Relaxed structures: Pnma SrCO3(001) on I-42d AgInTe2(110)

4 cells of SrCO3(001) on 2 of AgInTe2(110), with [110] along [1-11]; the film is strained by +1.2% and −4.6% in the plane and +2.4% along its normal. The learned potential PET-MAD placed the film on the substrate, for up to three pairs of terminations. DFT then relaxed up to 6 Å on each side of the interface, with the rest of the substrate held and the rest of the film rigid, and the same atoms of each slab alone.

The interface (20 Ag, 40 C, 20 In, 120 O, 40 Sr and 40 Te atoms), relaxed in r2SCAN+rVV10:
280
Lattice="7.8335 0 0 2.9415 14.8837 0 0 0 57.6" pbc="T T F"
Te 6.586 6.55 6.9
Te 4.14 13.991 6.9
Te 3.864 2.847 7.401
Te 9.252 10.289 7.401
In 6.213 4.16 8.098
In 3.767 11.602 8.098
Ag 3.363 0.159 8.151
Ag 8.751 7.601 8.151
Ag 5.668 7.149 9.421
Ag 3.222 14.591 9.421
Te 7.849 2.611 9.729
In 2.587 3.719 9.723
Te 2.865 6.512 9.732
Te 5.403 10.053 9.729
In 7.974 11.161 9.723
Te 8.252 13.954 9.732
In 3.917 0 11.974
Te 3.99 2.807 11.994
Ag 6.611 3.721 11.974
Te 6.661 6.496 11.955
In 1.471 7.442 11.974
Te 9.378 10.248 11.994
Ag 4.165 11.163 11.974
Te 4.215 13.938 11.955
In 0 0 14.271
Te 7.907 2.807 14.252
Ag 2.694 3.721 14.271
Te 2.744 6.496 14.291
In 5.388 7.442 14.271
Te 5.461 10.248 14.252
Ag 8.081 11.163 14.271
Te 8.132 13.938 14.291
Te 3.967 2.775 16.548
Te 9.355 10.217 16.548
Ag 3.917 0 16.568
In 6.611 3.721 16.568
Te 6.684 6.527 16.588
Ag 1.471 7.442 16.568
In 4.165 11.163 16.568
Te 4.238 13.969 16.588
Te 2.767 6.527 18.845
Te 8.155 13.969 18.845
Ag 0 0 18.865
Te 7.884 2.775 18.884
In 2.694 3.721 18.865
Ag 5.388 7.442 18.865
Te 5.438 10.217 18.884
In 8.081 11.163 18.865
Te 6.661 6.496 21.142
Te 4.215 13.938 21.142
In 3.917 0 21.162
Te 3.99 2.807 21.181
Ag 6.611 3.721 21.162
In 1.471 7.442 21.162
Te 9.378 10.248 21.181
Ag 4.165 11.163 21.162
Te 7.907 2.807 23.439
Te 5.461 10.248 23.439
In 0 0 23.459
Ag 2.694 3.721 23.459
Te 2.744 6.496 23.478
In 5.388 7.442 23.459
Ag 8.081 11.163 23.459
Te 8.132 13.938 23.478
Te 9.381 9.952 25.575
In 4.016 11.233 25.632
Te 6.778 6.501 25.726
Te 4.334 14.006 25.724
Ag 4.161 0.122 25.828
In 6.605 3.692 25.783
Te 3.899 2.884 25.926
Ag 1.786 7.092 26
In 7.625 11.371 27.105
Ag 4.621 7.333 27.163
Ag 7.218 0.087 27.31
Te 5.318 10.067 27.791
Te 7.818 2.716 28.09
In 2.559 4.006 28.199
Te 7.896 13.81 28.192
Te 2.433 6.706 28.602
O 2.964 3.24 30.183
Sr 7.691 4.991 30.667
O 7.088 7.385 30.822
O 5.765 0 30.922
Sr 3.353 0.894 30.883
Sr 4.865 8.702 30.924
O 3.885 11.073 30.881
Sr 9.522 12.389 30.972
C 2.743 3.709 31.424
O 1.029 1.003 31.634
O 5.513 4.64 31.625
O 2.134 4.796 31.597
O 2.498 8.439 31.564
O 8.846 10.117 31.558
O 5.513 13.649 31.62
O 7.586 2.842 31.711
O 7.212 12.201 31.675
O 4.366 6.546 31.76
C 7.198 7.387 32.098
C 3.999 11.133 32.15
C 5.752 0.003 32.198
C 9.562 9.258 32.167
C 8.185 1.869 32.276
C 4.889 5.53 32.303
C 6.346 12.926 32.266
O 3.138 2.968 32.385
O 7.888 6.47 32.705
O 4.929 0.78 32.832
O 6.554 8.245 32.802
O 4.798 10.342 32.784
O 3.253 11.932 32.838
O 9.42 14.068 32.867
Sr 2.511 6.758 33.52
O 9.488 9.186 33.474
O 8.055 1.744 33.571
Sr 5.743 3.025 33.603
O 4.762 5.372 33.592
Sr 7.235 10.488 33.625
O 6.29 12.914 33.566
Sr 4.007 14.184 33.652
Sr 1.837 3.028 34.997
Sr 6.448 6.767 34.979
Sr 3.289 10.47 34.985
Sr 7.935 14.191 35.015
O 2.709 0.637 35.095
O 7.365 4.348 35.092
O 4.152 8.052 35.093
O 8.829 11.789 35.096
O 4.424 3.397 35.836
O 9.076 7.118 35.836
O 5.895 10.839 35.836
O 10.547 14.56 35.836
O 5.571 1.518 35.861
O 2.39 5.239 35.861
O 7.042 8.96 35.861
O 3.86 12.681 35.861
C 2.661 0.596 36.383
C 7.313 4.317 36.383
C 4.132 8.038 36.383
C 8.784 11.759 36.383
C 4.988 2.458 36.5
C 1.807 6.179 36.5
C 6.459 9.9 36.5
C 3.277 13.621 36.5
O 2.096 1.539 37.044
O 7.898 3.381 37.028
O 6.749 5.26 37.044
O 4.716 7.102 37.028
O 3.567 8.981 37.044
O 9.369 10.823 37.028
O 8.219 12.702 37.044
O 6.187 14.544 37.028
O 5.019 2.486 37.796
O 1.837 6.206 37.796
O 6.49 9.927 37.796
O 3.308 13.648 37.796
Sr 7.335 1.184 37.912
Sr 4.154 4.905 37.912
Sr 8.806 8.626 37.912
Sr 5.624 12.347 37.912
Sr 3.392 1.179 39.273
Sr 8.044 4.9 39.273
Sr 4.863 8.621 39.273
Sr 9.515 12.342 39.273
O 2.525 3.596 39.388
O 7.178 7.317 39.388
O 3.996 11.038 39.388
O 8.648 14.759 39.388
O 0.787 0.818 40.139
O 5.439 4.539 40.139
O 2.257 8.26 40.139
O 6.909 11.981 40.139
O 7.495 2.707 40.165
O 4.313 6.428 40.165
O 8.965 10.149 40.165
O 5.784 13.87 40.165
C 2.561 3.628 40.685
C 7.213 7.348 40.685
C 4.032 11.069 40.685
C 8.684 14.79 40.685
C 8.067 1.762 40.805
C 4.886 5.484 40.805
C 9.538 9.204 40.805
C 6.357 12.925 40.805
O 5.162 0.849 41.323
O 1.981 4.57 41.323
O 6.633 8.291 41.323
O 3.451 12.012 41.323
O 3.116 2.682 41.352
O 7.768 6.403 41.352
O 4.586 10.124 41.352
O 9.238 13.845 41.352
O 8.033 1.737 42.101
O 4.851 5.458 42.101
O 9.504 9.179 42.101
O 6.322 12.9 42.101
Sr 5.718 3.04 42.218
Sr 2.537 6.761 42.218
Sr 7.189 10.482 42.218
Sr 4.007 14.203 42.218
Sr 1.829 3.044 43.578
Sr 6.481 6.765 43.578
Sr 3.3 10.486 43.578
Sr 7.952 14.206 43.578
O 2.695 0.623 43.694
O 7.347 4.344 43.694
O 4.165 8.065 43.694
O 8.817 11.786 43.694
O 4.424 3.397 44.444
O 9.076 7.118 44.444
O 5.895 10.839 44.444
O 10.547 14.56 44.444
O 5.571 1.518 44.469
O 2.39 5.239 44.469
O 7.042 8.96 44.469
O 3.86 12.681 44.469
C 2.661 0.596 44.991
C 7.313 4.317 44.991
C 4.132 8.038 44.991
C 8.784 11.759 44.991
C 4.988 2.458 45.108
C 1.807 6.179 45.108
C 6.459 9.9 45.108
C 3.277 13.621 45.108
O 7.898 3.381 45.636
O 4.716 7.102 45.636
O 9.369 10.823 45.636
O 6.187 14.544 45.636
O 2.096 1.539 45.652
O 6.749 5.26 45.652
O 3.567 8.981 45.652
O 8.219 12.702 45.652
O 5.024 2.488 46.398
O 1.843 6.209 46.398
O 6.495 9.93 46.398
O 3.314 13.651 46.398
Sr 7.326 1.173 46.507
Sr 4.145 4.894 46.507
Sr 8.797 8.615 46.507
Sr 5.615 12.336 46.507
Sr 3.401 1.158 47.872
Sr 8.053 4.879 47.872
Sr 4.871 8.6 47.872
Sr 9.523 12.321 47.872
O 2.506 3.601 47.996
O 7.159 7.322 47.996
O 3.977 11.043 47.996
O 8.629 14.764 47.996
O 0.976 0.973 48.772
O 7.327 2.609 48.764
O 5.628 4.694 48.772
O 4.145 6.33 48.764
O 2.447 8.415 48.772
O 8.797 10.051 48.764
O 7.099 12.136 48.772
O 5.616 13.772 48.764
C 2.561 3.623 49.299
C 7.213 7.343 49.299
C 4.031 11.064 49.299
C 8.683 14.785 49.299
C 8.036 1.764 49.428
C 4.854 5.485 49.428
C 9.506 9.206 49.428
C 6.325 12.927 49.428
O 5.003 0.726 49.931
O 3.324 2.794 49.897
O 1.821 4.447 49.931
O 7.976 6.515 49.897
O 6.474 8.168 49.931
O 4.795 10.236 49.897
O 3.292 11.889 49.931
O 9.447 13.957 49.897
Sr 5.653 2.97 50.537
Sr 2.471 6.691 50.537
Sr 7.123 10.412 50.537
Sr 3.942 14.133 50.537
O 7.901 1.656 50.697
O 4.72 5.377 50.697
O 9.372 9.098 50.697
O 6.191 12.819 50.697

The strained slab of Pnma SrCO3(001) alone (40 C, 120 O and 40 Sr atoms), relaxed in r2SCAN+rVV10:
200
Lattice="7.8335 0 0 2.9415 14.8837 0 0 0 33.6" pbc="T T F"
O 2.411 3.513 6.856
O 7.063 7.234 6.856
O 3.882 10.955 6.856
O 8.534 14.675 6.855
Sr 3.338 1.102 6.996
Sr 7.99 4.823 6.996
Sr 4.809 8.544 6.996
Sr 9.461 12.264 6.996
O 7.336 2.578 7.619
O 4.154 6.298 7.619
O 8.806 10.019 7.619
O 5.625 13.74 7.619
O 1.008 0.923 7.656
O 5.66 4.644 7.656
O 2.478 8.365 7.656
O 7.13 12.086 7.656
C 2.535 3.613 8.126
C 7.187 7.334 8.126
C 4.006 11.055 8.126
C 8.658 14.775 8.126
C 8.074 1.752 8.251
C 4.892 5.473 8.251
C 9.544 9.193 8.251
C 6.363 12.914 8.251
O 5.002 0.738 8.79
O 3.305 2.816 8.784
O 1.82 4.459 8.79
O 7.957 6.536 8.784
O 6.473 8.18 8.79
O 4.776 10.257 8.784
O 3.291 11.901 8.79
O 9.428 13.978 8.784
O 8.02 1.731 9.555
O 4.839 5.452 9.555
O 9.491 9.172 9.555
O 6.309 12.893 9.555
Sr 5.731 3.006 9.669
Sr 2.55 6.727 9.668
Sr 7.202 10.448 9.669
Sr 4.02 14.169 9.668
Sr 1.819 3.029 11.03
Sr 6.471 6.75 11.03
Sr 3.29 10.471 11.03
Sr 7.942 14.192 11.03
O 2.699 0.616 11.148
O 7.352 4.337 11.148
O 4.17 8.057 11.148
O 8.822 11.778 11.148
O 5.572 1.513 11.915
O 4.426 3.391 11.891
O 2.391 5.234 11.915
O 9.078 7.112 11.891
O 7.043 8.954 11.915
O 5.896 10.833 11.891
O 3.862 12.675 11.915
O 10.549 14.554 11.891
C 2.663 0.591 12.438
C 7.315 4.311 12.438
C 4.134 8.032 12.438
C 8.786 11.753 12.438
C 4.99 2.452 12.554
C 1.808 6.173 12.554
C 6.46 9.894 12.554
C 3.279 13.615 12.554
O 2.098 1.533 13.099
O 7.899 3.375 13.082
O 6.75 5.254 13.099
O 4.718 7.096 13.082
O 3.569 8.975 13.099
O 9.37 10.817 13.082
O 8.221 12.696 13.099
O 6.189 14.538 13.082
O 5.02 2.48 13.85
O 1.839 6.201 13.85
O 6.491 9.921 13.85
O 3.31 13.642 13.85
Sr 7.337 1.179 13.966
Sr 4.155 4.899 13.966
Sr 8.807 8.62 13.966
Sr 5.626 12.341 13.966
Sr 3.394 1.173 15.327
Sr 8.046 4.894 15.327
Sr 4.864 8.615 15.327
Sr 9.516 12.336 15.327
O 2.527 3.591 15.442
O 7.179 7.311 15.442
O 3.998 11.032 15.442
O 8.65 14.753 15.442
O 0.788 0.813 16.194
O 7.496 2.701 16.219
O 5.44 4.534 16.194
O 4.315 6.422 16.219
O 2.259 8.255 16.194
O 8.967 10.143 16.219
O 6.911 11.975 16.194
O 5.785 13.864 16.219
C 2.563 3.622 16.739
C 7.215 7.343 16.739
C 4.033 11.064 16.739
C 8.686 14.784 16.739
C 8.069 1.757 16.859
C 4.887 5.478 16.859
C 9.54 9.199 16.859
C 6.358 12.919 16.859
O 5.163 0.843 17.377
O 3.117 2.676 17.407
O 1.982 4.564 17.377
O 7.769 6.397 17.407
O 6.634 8.285 17.377
O 4.588 10.118 17.407
O 3.453 12.006 17.377
O 9.24 13.839 17.407
O 8.034 1.731 18.156
O 4.853 5.452 18.156
O 9.505 9.173 18.156
O 6.324 12.894 18.156
Sr 5.72 3.034 18.272
Sr 2.538 6.755 18.272
Sr 7.19 10.476 18.272
Sr 4.009 14.197 18.272
Sr 1.83 3.038 19.633
Sr 6.482 6.759 19.633
Sr 3.301 10.48 19.633
Sr 7.953 14.201 19.633
O 2.696 0.618 19.748
O 7.348 4.338 19.748
O 4.167 8.059 19.748
O 8.819 11.78 19.748
O 5.572 1.513 20.523
O 4.426 3.391 20.499
O 2.391 5.234 20.523
O 9.078 7.112 20.499
O 7.043 8.954 20.523
O 5.896 10.833 20.499
O 3.862 12.675 20.523
O 10.549 14.554 20.499
C 2.663 0.591 21.046
C 7.315 4.311 21.046
C 4.134 8.032 21.046
C 8.786 11.753 21.046
C 4.99 2.452 21.162
C 1.808 6.173 21.162
C 6.46 9.894 21.162
C 3.279 13.615 21.162
O 2.098 1.533 21.707
O 7.899 3.375 21.691
O 6.75 5.254 21.707
O 4.718 7.096 21.691
O 3.569 8.975 21.707
O 9.37 10.817 21.691
O 8.221 12.696 21.707
O 6.189 14.538 21.691
O 5.026 2.483 22.452
O 1.845 6.204 22.452
O 6.497 9.924 22.452
O 3.315 13.645 22.452
Sr 7.328 1.167 22.561
Sr 4.146 4.888 22.561
Sr 8.798 8.609 22.561
Sr 5.617 12.33 22.561
Sr 3.402 1.152 23.926
Sr 8.054 4.873 23.926
Sr 4.873 8.594 23.926
Sr 9.525 12.315 23.926
O 2.508 3.595 24.05
O 7.16 7.316 24.05
O 3.979 11.037 24.05
O 8.631 14.758 24.05
O 0.977 0.967 24.827
O 7.328 2.603 24.818
O 5.63 4.688 24.827
O 4.147 6.324 24.818
O 2.448 8.409 24.827
O 8.799 10.045 24.818
O 7.1 12.13 24.827
O 5.617 13.766 24.818
C 2.562 3.617 25.353
C 7.214 7.338 25.353
C 4.033 11.059 25.353
C 8.685 14.779 25.353
C 8.037 1.758 25.483
C 4.856 5.479 25.483
C 9.508 9.2 25.483
C 6.326 12.921 25.483
O 5.004 0.72 25.985
O 3.326 2.788 25.951
O 1.823 4.441 25.985
O 7.978 6.509 25.951
O 6.475 8.162 25.985
O 4.796 10.23 25.951
O 3.294 11.883 25.985
O 9.448 13.951 25.951
Sr 5.654 2.964 26.592
Sr 2.473 6.685 26.592
Sr 7.125 10.406 26.592
Sr 3.944 14.127 26.592
O 7.903 1.65 26.752
O 4.721 5.371 26.752
O 9.373 9.092 26.752
O 6.192 12.813 26.752
